Relaxed crystal structures

TiVCu2 (P4/nmm), relaxed in r2SCAN:
{"group": "P4/nmm", "origin": 2, "cell": {"a": 3.056, "c": 11.348}, "sites": [["Ti", "2c", 0.25, 0.25, 0.3009], ["V", "2c", 0.25, 0.25, 0.5593], ["Cu", "2c", 0.25, 0.25, 0.0556], ["Cu", "2c", 0.25, 0.25, 0.8315]]}
